Relaxed structures: P63/mmc La(0001) on P42/mnm ZnF2(100)

5 cells of La(0001) on 4 of ZnF2(100), with [1-100] along [001]; the film is strained by −0.1% and −3.6% in the plane and +2.4% along its normal. The learned potential PET-MAD placed the film on the substrate, for up to three pairs of terminations. DFT then relaxed up to 6 Å on each side of the interface, with the rest of the substrate held and the rest of the film rigid, and the same atoms of each slab alone.

The strained slab of P63/mmc La(0001) alone (La20), relaxed in r2SCAN+rVV10:
20
Lattice="-6.264 0 0 -3.132 -9.3659 0 0 0 22.4" pbc="T T F"
La -6.118 -8.093 6.923
La -2.964 -6.191 6.945
La -6.101 -4.295 6.932
La -2.995 -2.431 6.945
La -6.097 -0.584 6.937
La -8.317 -8.001 9.767
La -5.189 -6.109 9.774
La -2.041 -4.225 9.77
La -5.173 -2.354 9.795
La -2.033 -0.494 9.78
La -4.034 -8.009 12.861
La -7.166 -6.136 12.861
La -4.034 -4.263 12.861
La -0.902 -2.39 12.861
La -4.034 -0.517 12.861
La -6.079 -8.004 15.69
La -2.947 -6.131 15.69
La -6.079 -4.257 15.69
La -2.947 -2.384 15.69
La -6.079 -0.511 15.69
